Relaxed structures from a DFT study of an N vacancy near the interface of Si3N4 on Si(001)

They can include metastable forms and reference structures, such as a clean host or a free molecule. Learned potentials proposed many of the starting structures, and made any amorphous part.

A reaction's end (H19N71Si163, charge +2), relaxed in r2SCAN:
253
Lattice="11.5491 0 0 0 11.5491 0 0.5542 0.4135 28.1478" pbc="T T T"
N 6.83 3.543 0.003
Si 6.584 8.964 0.102
N 6.576 10.653 0.141
H 0.107 6.013 0.183
N 4.014 3.942 0.42
N 4.165 0.26 0.574
Si 9.726 0.47 0.81
Si 9.96 4.556 0.95
Si 9.732 8.466 0.996
Si 2.448 3.497 1.123
Si 5.617 3.817 1.202
Si 2.553 11.55 1.246
Si 2.807 7.754 1.32
Si 5.65 11.44 1.427
Si 5.201 7.844 1.559
Si 9.982 2.382 2.22
Si 2.116 5.692 2.334
Si 9.781 6.382 2.36
Si 5.875 5.816 2.507
Si 9.63 10.217 2.487
Si 5.987 1.946 2.579
Si 2.161 9.663 2.575
Si 2.258 1.842 2.692
Si 5.71 9.696 2.937
Si 8.035 2.184 3.72
Si 0.182 6.067 3.703
Si 0.201 2.163 3.797
Si 7.874 6.053 3.758
Si 0.097 9.902 3.771
Si 3.955 5.783 3.884
Si 4.135 1.952 4.05
Si 7.821 9.864 3.954
Si 3.83 9.748 4.224
Si 0.176 4.123 5.116
Si 7.924 4.093 5.118
Si 0.158 7.941 5.141
Si 0.158 0.239 5.199
Si 7.884 0.288 5.222
Si 7.847 7.893 5.23
Si 4.035 3.942 5.303
Si 3.937 7.711 5.317
Si 3.991 0.141 5.488
Si 9.818 4.073 6.52
Si 9.797 0.195 6.6
Si 2.053 4.045 6.568
Si 6.01 4.044 6.559
Si 5.922 7.846 6.591
Si 2.009 7.857 6.614
Si 9.798 7.871 6.551
Si 2.003 0.215 6.691
Si 6 0.202 6.678
Si 9.797 2.164 7.917
Si 9.799 5.962 7.938
Si 9.79 9.782 7.948
Si 2.025 2.165 7.988
Si 5.963 2.159 7.978
Si 2.039 5.945 7.963
Si 5.955 5.943 7.958
Si 2.052 9.779 7.974
Si 5.957 9.767 7.964
Si 3.994 2.164 9.294
Si 7.893 2.159 9.317
Si 11.671 2.162 9.348
Si 11.695 5.944 9.34
Si 3.995 5.967 9.286
Si 7.872 5.958 9.313
Si 4.005 9.784 9.3
Si 7.866 9.75 9.335
Si 11.699 9.758 9.35
Si 3.998 0.192 10.592
Si 7.869 0.191 10.602
Si 11.695 0.188 10.625
Si 3.982 4.078 10.678
Si 7.862 4.075 10.715
Si 11.696 4.07 10.743
Si 7.853 7.83 10.736
Si 11.706 7.83 10.746
Si 3.998 7.859 10.696
Si 5.927 0.228 11.923
Si 2.084 0.212 11.954
Si 5.895 4.092 12.042
Si 9.777 11.68 11.965
Si 2.093 4.086 12.093
Si 9.778 4.075 12.092
Si 2.1 7.843 12.116
Si 5.899 7.842 12.098
Si 9.774 7.794 12.107
Si 5.858 2.132 13.313
Si 9.778 2.063 13.27
Si 2.049 9.865 13.328
Si 5.956 9.879 13.284
Si 2.123 2.109 13.352
Si 9.777 9.768 13.354
Si 2.119 5.94 13.591
Si 5.86 5.923 13.553
Si 9.779 5.925 13.588
Si 7.824 2.023 14.536
Si 11.703 2.012 14.59
Si 4.018 10.03 14.571
Si 7.847 9.759 14.68
Si 11.687 9.775 14.718
Si 4.001 2.194 14.794
Si 7.786 5.856 14.912
Si 11.743 5.927 14.975
Si 4.001 5.944 15.104
Si 7.829 11.733 15.947
Si 4.09 8.232 15.978
Si 11.624 11.716 16.027
Si 3.992 0.283 16.131
Si 7.825 3.753 16.075
Si 11.682 3.792 16.075
Si 7.759 7.878 16.132
Si 11.822 7.966 16.249
Si 3.962 3.823 16.561
H 9.606 9.769 17.189
Si 9.671 0.687 17.302
Si 9.759 3.176 17.265
Si 9.728 8.272 17.307
Si 5.901 8.55 17.436
Si 2.322 8.668 17.409
Si 5.998 11.709 17.4
Si 1.976 11.778 17.4
Si 6.131 3.247 17.655
Si 1.758 3.322 17.714
N 6.059 10.139 18.202
N 2.113 10.242 18.291
N 1.593 1.635 18.484
N 6.216 1.574 18.488
N 2.74 7.43 18.591
H 6.356 6.621 18.702
N 5.662 7.364 18.696
N 9.76 4.085 18.831
N 1.286 4.575 18.921
H 6.854 10.096 18.854
N 6.639 4.352 18.983
H 11.568 7.096 19.041
Si 4.188 6.886 19.376
N 11.139 9.844 19.445
Si 9.913 11.094 19.388
N 4.025 5.16 19.572
Si 1.359 7.285 19.623
Si 9.832 8.655 19.61
Si 8.232 4.084 19.662
Si 11.279 4.266 19.716
Si 1.243 10.131 19.802
Si 0.712 1.341 20.011
N 8.739 10.01 20.11
Si 6.452 1.699 20.212
Si 5.409 4.407 20.243
Si 2.434 4.87 20.217
N 10.647 0.734 20.317
H 10.036 1.528 20.473
N 11.828 2.872 20.533
N 7.867 2.614 20.6
N 1.598 8.717 20.605
N 5.199 2.784 20.832
H 3.391 3.001 20.778
N 1.642 11.572 20.83
N 1.874 6.305 20.923
H 6.237 8.826 20.878
H 4.075 10.362 20.851
N 9.328 7.725 21.01
N 8.431 5.019 21.129
N 4.217 7.451 21.133
N 2.752 3.603 21.304
N 10.982 5.057 21.275
N 6.026 0.552 21.5
N 5.923 5.386 21.565
H 6.968 5.466 21.583
Si 2.592 7.768 21.57
Si 8.398 9.184 21.612
Si 9.649 6.138 21.715
N 6.653 9.188 21.738
N 4.035 10.417 21.873
Si 11.242 3.434 21.993
Si 8.365 3.531 22
Si 4.989 1.772 22.212
Si 2.668 11.412 22.243
Si 4.847 6.403 22.267
Si 5.759 10.55 22.317
N 9.805 2.725 22.428
H 11.613 8.759 22.508
Si 2.469 2.844 22.776
H 11.033 11.584 22.803
N 11.342 7.956 23.065
N 0.811 2.891 23.166
N 2.472 8.087 23.158
N 8.992 9.507 23.245
N 9.344 6.385 23.442
N 7.99 3.784 23.703
N 5.451 1.943 23.847
N 4.352 5.999 23.832
N 2.154 10.845 23.828
N 10.921 11.495 23.814
N 8.236 0.906 23.854
Si 9.097 2.384 23.942
N 1.441 5.75 23.942
Si 1.143 7.406 23.933
Si 9.853 8.062 23.86
N 6.087 10.771 24.02
N 3.204 3.507 24.149
Si 9.258 11.049 24.194
H 0.703 5.202 24.391
Si 2.696 9.235 24.387
Si 6.631 0.813 24.487
Si 8.435 5.299 24.492
Si 2.907 5.175 24.587
H 4.391 7.835 24.557
Si 11.95 2.693 24.815
N 4.32 8.82 24.769
Si 0.817 11.532 24.786
N 7.099 6.304 24.877
Si 4.487 2.771 25.044
Si 5.577 5.617 25.016
N 10.265 2.464 25.111
N 1.421 8.394 25.346
Si 5.598 9.754 25.348
N 1.329 1.488 25.504
N 10.117 8.391 25.575
N 5.249 4.122 25.728
N 11.958 4.097 25.787
N 8.828 10.829 25.867
N 9.126 4.848 26.023
N 6.601 1.013 26.203
N 11.936 10.697 26.152
N 3.927 1.751 26.296
Si 10.34 3.714 26.259
N 2.849 5.284 26.33
N 6.994 8.836 26.286
Si 11.679 9.022 26.291
Si 8.833 9.219 26.38
N 5.224 6.492 26.532
Si 6.799 7.079 26.454
N 4.767 10.614 26.53
Si 2.309 1.73 26.944
Si 5.048 0.664 27.016
Si 4.443 5.044 27.025
H 4.064 10.077 27.021
Si 1.425 4.59 27.059
Si 8.031 11.943 27.059
H 10.417 3.262 27.644
Si 8.59 5.07 27.695
N 7.823 6.582 27.683
Si 12.013 11.08 27.84
N 9.066 1.358 27.888
N 2.044 3.215 27.884
H 2.999 8.349 28.029
N 11.615 9.25 28.041
N 2.051 11.903 27.989
H 7.719 2.987 28.108
N 11.956 5.466 28.132
H 8.397 7.311 28.096
N 8.855 9.002 28.082

A reaction's end (H19N71Si163, charge +2), relaxed in r2SCAN:
253
Lattice="11.5491 0 0 0 11.5491 0 0.5542 0.4135 28.1478" pbc="T T T"
N 6.816 3.547 0.005
N 11.357 5.038 0.091
Si 6.578 8.966 0.071
N 6.536 10.655 0.09
H 0.106 5.973 0.342
N 4.038 3.925 0.506
N 4.145 0.223 0.559
Si 9.708 0.454 0.772
Si 9.903 4.541 1.015
Si 9.73 8.463 0.968
Si 2.463 3.472 1.18
Si 2.535 11.52 1.244
Si 5.649 3.799 1.255
Si 2.814 7.737 1.32
Si 5.639 11.426 1.409
Si 5.211 7.836 1.548
Si 9.963 2.35 2.223
Si 2.12 5.682 2.353
Si 9.758 6.392 2.384
Si 5.887 5.818 2.526
Si 9.64 10.207 2.469
Si 5.994 1.912 2.594
Si 2.162 9.64 2.579
Si 2.254 1.799 2.714
Si 5.72 9.686 2.924
Si 8.036 2.155 3.735
Si 0.175 6.06 3.706
Si 0.191 2.143 3.799
Si 7.87 6.057 3.788
Si 0.099 9.89 3.769
Si 3.962 5.778 3.895
Si 7.83 9.854 3.944
Si 4.138 1.931 4.06
Si 3.842 9.739 4.218
Si 0.175 4.11 5.112
Si 7.926 4.079 5.12
Si 0.159 7.932 5.143
Si 0.159 0.222 5.203
Si 7.893 0.266 5.231
Si 7.849 7.898 5.245
Si 4.04 3.93 5.303
Si 3.944 7.708 5.321
Si 4 0.123 5.497
Si 9.822 4.061 6.519
Si 9.804 0.179 6.607
Si 2.055 4.033 6.563
Si 6.015 4.033 6.56
Si 5.925 7.845 6.601
Si 2.014 7.852 6.613
Si 9.803 7.865 6.556
Si 2.008 0.202 6.692
Si 6.008 0.187 6.686
Si 9.805 2.153 7.916
Si 9.805 5.953 7.935
Si 5.972 2.149 7.978
Si 2.032 2.156 7.985
Si 2.046 5.935 7.957
Si 5.962 5.935 7.956
Si 2.058 9.769 7.978
Si 5.963 9.759 7.977
Si 9.799 9.77 7.956
Si 4.002 2.157 9.291
Si 7.903 2.153 9.315
Si 11.679 2.153 9.347
Si 11.703 5.935 9.334
Si 4.002 5.96 9.281
Si 7.881 5.952 9.309
Si 7.876 9.742 9.34
Si 4.01 9.777 9.307
Si 11.707 9.747 9.354
Si 4.007 0.19 10.592
Si 7.883 0.187 10.6
Si 11.705 0.179 10.623
Si 3.992 4.073 10.675
Si 7.875 4.07 10.71
Si 11.706 4.063 10.738
Si 4.006 7.848 10.695
Si 7.864 7.822 10.737
Si 11.717 7.818 10.744
Si 5.941 0.226 11.916
Si 2.092 0.21 11.951
Si 5.909 4.088 12.035
Si 9.789 11.677 11.964
Si 2.102 4.082 12.087
Si 9.789 4.073 12.088
Si 2.109 7.832 12.115
Si 5.91 7.831 12.094
Si 9.787 7.786 12.105
Si 2.128 2.108 13.346
Si 5.875 2.13 13.303
Si 9.791 2.062 13.267
Si 9.792 9.762 13.348
Si 2.066 9.858 13.318
Si 5.972 9.873 13.27
Si 2.128 5.93 13.591
Si 5.875 5.914 13.55
Si 9.793 5.92 13.588
Si 7.838 2.014 14.53
Si 11.711 2.035 14.593
Si 4.038 10.022 14.557
Si 7.86 9.741 14.669
Si 11.706 9.788 14.705
Si 4.013 2.193 14.771
Si 7.801 5.844 14.914
Si 11.753 5.931 14.979
Si 4.016 5.926 15.096
Si 7.843 11.712 15.929
Si 4.124 8.216 15.953
Si 11.638 11.733 16.015
Si 4.011 0.283 16.106
Si 7.838 3.74 16.075
Si 11.681 3.805 16.099
Si 7.777 7.866 16.134
Si 11.848 7.985 16.233
Si 3.97 3.806 16.545
H 9.616 9.797 17.151
Si 9.681 0.678 17.284
Si 9.759 3.146 17.282
Si 9.751 8.304 17.287
Si 1.996 0.261 17.376
Si 5.913 8.516 17.443
Si 2.37 8.691 17.377
Si 6.013 11.676 17.378
Si 6.132 3.197 17.624
Si 1.785 3.332 17.713
N 6.06 10.111 18.187
N 2.142 10.27 18.245
N 6.25 1.529 18.455
N 1.623 1.664 18.476
N 2.776 7.459 18.565
H 6.377 6.608 18.74
N 5.669 7.337 18.709
N 9.743 3.971 18.898
N 1.293 4.55 18.942
H 11.573 7.255 18.924
H 6.822 10.079 18.875
N 6.577 4.289 18.965
N 3.973 5.093 19.446
Si 4.194 6.825 19.375
N 11.175 9.896 19.442
Si 9.956 11.148 19.39
Si 1.353 7.405 19.545
Si 9.867 8.698 19.59
Si 8.16 4.042 19.685
Si 11.288 4.247 19.737
Si 1.288 10.191 19.766
Si 0.799 1.389 20.035
N 8.788 10.059 20.114
Si 6.342 1.644 20.202
Si 5.28 4.225 20.178
Si 2.419 4.962 20.235
N 10.706 0.83 20.269
H 10.083 1.614 20.425
N 1.675 8.797 20.568
N 4.922 2.605 20.655
N 7.693 2.619 20.664
N 0.457 2.93 20.651
N 1.73 6.4 20.827
H 4.075 10.03 20.82
N 1.693 11.595 20.795
N 9.334 7.738 20.974
H 6.221 8.597 20.988
N 8.342 5.031 21.108
N 4.205 7.181 21.162
N 10.918 5.06 21.263
N 5.919 0.471 21.448
Si 2.644 7.779 21.5
H 6.55 5.597 21.573
Si 8.41 9.189 21.573
N 5.738 4.991 21.67
Si 9.567 6.132 21.672
N 6.688 9.136 21.718
N 3.046 4.492 21.826
N 4.031 10.16 21.835
Si 4.589 1.542 21.955
Si 11.139 3.463 22
Si 8.206 3.574 22.02
Si 2.801 11.384 22.148
Si 4.333 5.763 22.206
Si 5.736 10.459 22.242
N 9.698 2.757 22.384
H 11.602 8.609 22.37
H 11.048 11.587 22.767
N 11.322 7.887 23.028
Si 2.084 4.071 23.114
N 2.453 8.034 23.106
N 0.706 3.142 23.229
N 9.014 9.522 23.212
N 9.286 6.384 23.416
N 7.917 3.783 23.749
N 8.203 0.922 23.829
N 5.118 1.777 23.841
Si 9.832 8.053 23.822
N 2.195 10.84 23.774
N 10.926 11.54 23.781
Si 9.063 2.409 23.925
N 4.303 5.998 23.94
Si 1.134 7.378 23.872
N 6.055 10.75 23.967
H 4.475 1.001 24.09
N 1.491 5.667 24.052
Si 9.263 11.061 24.153
H 4.471 7.887 24.251
Si 2.7 9.204 24.316
Si 6.607 0.773 24.446
N 3.003 3.665 24.457
Si 8.404 5.311 24.502
H 0.784 5.218 24.706
N 4.317 8.776 24.719
Si 0.848 11.528 24.733
Si 11.931 2.73 24.857
Si 2.997 5.348 24.94
N 7.088 6.309 24.925
N 10.24 2.51 25.096
Si 4.337 2.848 25.126
Si 5.561 5.649 25.057
N 1.414 8.329 25.297
Si 5.575 9.727 25.301
N 1.295 1.49 25.502
N 10.109 8.386 25.538
N 5.192 4.152 25.792
N 8.827 10.84 25.828
N 11.945 4.119 25.882
N 9.111 4.876 26.035
N 11.98 10.661 26.095
N 6.564 1.004 26.152
Si 11.684 8.993 26.244
N 3.886 1.734 26.322
Si 10.301 3.727 26.283
N 6.993 8.847 26.273
Si 8.836 9.23 26.35
Si 6.813 7.095 26.482
N 4.723 10.596 26.468
N 2.816 5.451 26.621
N 5.24 6.512 26.6
Si 5.025 0.631 27.003
Si 2.268 1.716 26.963
H 4.033 10.05 26.971
Si 8.009 11.943 27.019
Si 1.393 4.588 27.197
Si 4.47 5.098 27.157
H 10.343 3.24 27.656
Si 8.578 5.079 27.714
N 7.831 6.601 27.717
Si 11.995 11.054 27.789
N 9.033 1.349 27.868
N 2.055 3.194 27.923
H 2.995 8.338 28.034
N 11.603 9.236 27.996
N 2.021 11.881 27.991
H 7.706 2.992 28.093
H 8.419 7.319 28.126
N 8.855 9.029 28.056

A reaction's end (H19N71Si163, charge +2), relaxed in r2SCAN:
253
Lattice="11.5491 0 0 0 11.5491 0 0.5542 0.4135 28.1478" pbc="T T T"
N 6.818 3.548 0.001
N 11.365 5.021 0.092
Si 6.581 8.966 0.076
N 6.543 10.654 0.103
H 0.117 5.955 0.344
N 4.041 3.92 0.512
N 4.143 0.233 0.556
Si 9.707 0.449 0.773
Si 9.908 4.532 1.014
Si 9.731 8.457 0.977
Si 2.468 3.457 1.174
Si 2.536 11.519 1.236
Si 5.653 3.797 1.253
Si 2.814 7.731 1.323
Si 5.634 11.428 1.406
Si 5.212 7.835 1.55
Si 9.963 2.344 2.224
Si 2.121 5.674 2.351
Si 9.76 6.383 2.384
Si 5.888 5.816 2.525
Si 9.638 10.204 2.472
Si 5.995 1.911 2.592
Si 2.161 9.639 2.574
Si 2.252 1.793 2.714
Si 5.715 9.689 2.923
Si 8.036 2.152 3.735
Si 0.178 6.056 3.705
Si 0.191 2.141 3.799
Si 7.871 6.054 3.787
Si 0.099 9.888 3.768
Si 3.963 5.774 3.893
Si 7.826 9.853 3.944
Si 4.138 1.93 4.058
Si 3.838 9.738 4.217
Si 0.175 4.108 5.111
Si 7.926 4.076 5.119
Si 0.159 7.93 5.141
Si 0.159 0.22 5.203
Si 7.892 0.265 5.231
Si 7.848 7.896 5.243
Si 4.039 3.928 5.302
Si 3.943 7.705 5.318
Si 3.999 0.122 5.495
Si 9.822 4.06 6.519
Si 9.804 0.177 6.607
Si 2.055 4.032 6.563
Si 6.014 4.031 6.559
Si 5.924 7.843 6.598
Si 2.013 7.85 6.612
Si 9.803 7.864 6.554
Si 2.008 0.202 6.691
Si 6.007 0.186 6.685
Si 9.805 2.152 7.916
Si 9.804 5.952 7.933
Si 5.971 2.148 7.978
Si 2.031 2.155 7.984
Si 2.045 5.934 7.956
Si 5.961 5.934 7.954
Si 2.058 9.768 7.976
Si 5.963 9.758 7.975
Si 9.798 9.769 7.955
Si 4.001 2.157 9.29
Si 7.902 2.153 9.313
Si 11.678 2.153 9.345
Si 11.702 5.935 9.333
Si 4.001 5.96 9.28
Si 7.879 5.952 9.308
Si 7.875 9.742 9.339
Si 4.01 9.777 9.305
Si 11.707 9.748 9.352
Si 4.007 0.189 10.591
Si 7.883 0.187 10.599
Si 11.705 0.18 10.621
Si 3.991 4.073 10.674
Si 7.874 4.071 10.709
Si 11.705 4.064 10.736
Si 4.005 7.848 10.694
Si 7.863 7.821 10.736
Si 11.715 7.818 10.742
Si 2.092 0.21 11.95
Si 5.941 0.227 11.914
Si 5.908 4.089 12.033
Si 9.79 11.678 11.963
Si 2.101 4.083 12.086
Si 9.788 4.075 12.087
Si 2.107 7.833 12.112
Si 5.909 7.833 12.093
Si 9.786 7.787 12.104
Si 2.129 2.108 13.343
Si 5.875 2.131 13.302
Si 9.793 2.064 13.264
Si 9.789 9.764 13.347
Si 2.063 9.858 13.316
Si 5.97 9.875 13.268
Si 5.875 5.916 13.549
Si 2.128 5.932 13.589
Si 9.793 5.921 13.588
Si 7.84 2.019 14.527
Si 11.714 2.033 14.59
Si 4.035 10.023 14.554
Si 7.858 9.746 14.668
Si 11.703 9.787 14.705
Si 4.014 2.196 14.77
Si 7.801 5.849 14.912
Si 11.754 5.93 14.978
Si 4.015 5.93 15.094
Si 7.84 11.719 15.927
Si 4.123 8.22 15.953
Si 11.634 11.733 16.014
Si 4.004 0.284 16.102
Si 7.847 3.746 16.072
Si 11.692 3.801 16.097
Si 7.772 7.871 16.133
Si 11.841 7.983 16.233
Si 3.973 3.812 16.543
H 9.612 9.796 17.153
Si 9.678 0.683 17.284
Si 9.77 3.152 17.279
Si 9.744 8.303 17.289
Si 1.991 0.257 17.375
Si 5.91 8.529 17.443
Si 2.365 8.687 17.373
Si 6.005 11.686 17.37
Si 6.135 3.22 17.618
Si 1.794 3.327 17.718
N 6.054 10.125 18.187
N 2.135 10.266 18.246
N 6.231 1.543 18.448
N 1.625 1.653 18.485
N 2.777 7.465 18.569
H 6.382 6.63 18.745
N 5.674 7.359 18.718
N 9.767 3.986 18.887
N 1.315 4.545 18.946
H 11.574 7.25 18.921
H 6.823 10.093 18.868
N 6.602 4.311 18.956
N 3.997 5.11 19.447
Si 4.199 6.844 19.382
N 11.159 9.89 19.436
Si 9.943 11.148 19.387
Si 1.352 7.399 19.543
Si 9.846 8.698 19.594
Si 8.187 4.055 19.674
Si 11.304 4.252 19.741
Si 1.268 10.173 19.751
Si 0.784 1.387 20.034
N 8.775 10.062 20.116
Si 6.362 1.663 20.181
Si 5.325 4.275 20.183
Si 2.444 4.961 20.235
N 10.697 0.827 20.266
H 10.074 1.607 20.443
N 7.73 2.622 20.636
N 0.461 2.927 20.648
N 1.665 8.794 20.578
N 4.989 2.66 20.708
N 1.73 6.392 20.823
H 4.096 10.15 20.802
N 1.664 11.573 20.807
N 9.325 7.746 20.982
H 6.193 8.654 21.002
N 8.366 5.033 21.099
N 4.198 7.205 21.166
N 10.931 5.06 21.269
N 5.974 0.525 21.5
Si 2.626 7.759 21.507
H 6.574 5.672 21.583
Si 8.398 9.201 21.587
N 5.77 5.056 21.663
Si 9.577 6.138 21.679
N 6.671 9.184 21.731
N 3.07 4.502 21.825
N 4.04 10.253 21.82
Si 11.148 3.459 22.001
Si 8.237 3.575 22.01
Si 4.934 1.761 22.154
Si 4.348 5.784 22.216
Si 2.662 11.21 22.17
H 3.38 1.202 22.323
Si 5.742 10.513 22.289
N 9.714 2.732 22.373
H 11.618 8.607 22.392
H 11.021 11.587 22.777
N 11.33 7.882 23.041
Si 2.101 4.069 23.109
N 2.454 8.024 23.115
N 0.722 3.136 23.219
N 9.008 9.524 23.22
N 9.29 6.394 23.417
N 7.962 3.802 23.733
N 5.34 1.996 23.808
Si 9.835 8.058 23.829
N 2.135 10.778 23.778
N 10.903 11.536 23.79
N 8.195 0.93 23.853
Si 9.071 2.405 23.921
N 4.319 5.995 23.944
Si 1.139 7.351 23.884
N 6.039 10.794 23.994
N 1.516 5.646 24.055
Si 9.235 11.071 24.169
H 4.493 7.887 24.255
Si 6.564 0.85 24.446
N 3.027 3.632 24.434
Si 2.697 9.161 24.359
Si 8.418 5.316 24.503
H 0.812 5.194 24.713
N 4.33 8.78 24.714
Si 0.811 11.517 24.747
Si 11.944 2.724 24.848
Si 3.032 5.301 24.945
N 7.098 6.305 24.934
N 10.253 2.512 25.086
Si 4.392 2.8 25.063
Si 5.573 5.637 25.068
N 1.414 8.297 25.318
Si 5.577 9.747 25.311
N 1.293 1.472 25.491
N 10.109 8.382 25.546
N 5.164 4.151 25.795
N 8.824 10.837 25.842
N 11.959 4.111 25.877
N 9.126 4.877 26.037
N 11.976 10.641 26.104
N 6.558 1.011 26.169
N 3.896 1.716 26.284
Si 10.313 3.723 26.278
N 6.997 8.847 26.278
Si 11.681 8.974 26.26
Si 8.836 9.229 26.358
Si 6.816 7.093 26.489
N 4.726 10.579 26.499
N 2.818 5.441 26.619
N 5.247 6.506 26.609
Si 2.289 1.705 26.939
Si 8 0.396 27.021
Si 5.02 0.63 26.994
H 4.079 10.016 27.038
Si 1.404 4.576 27.195
Si 4.472 5.086 27.157
H 10.352 3.234 27.65
Si 8.585 5.077 27.713
N 7.84 6.599 27.721
Si 12.001 11.046 27.797
N 9.037 1.346 27.867
N 2.068 3.178 27.914
H 2.996 8.333 28.036
N 11.609 9.223 28.008
N 2.028 11.876 27.981
H 7.702 2.991 28.082
H 8.425 7.317 28.132
N 8.858 9.025 28.064
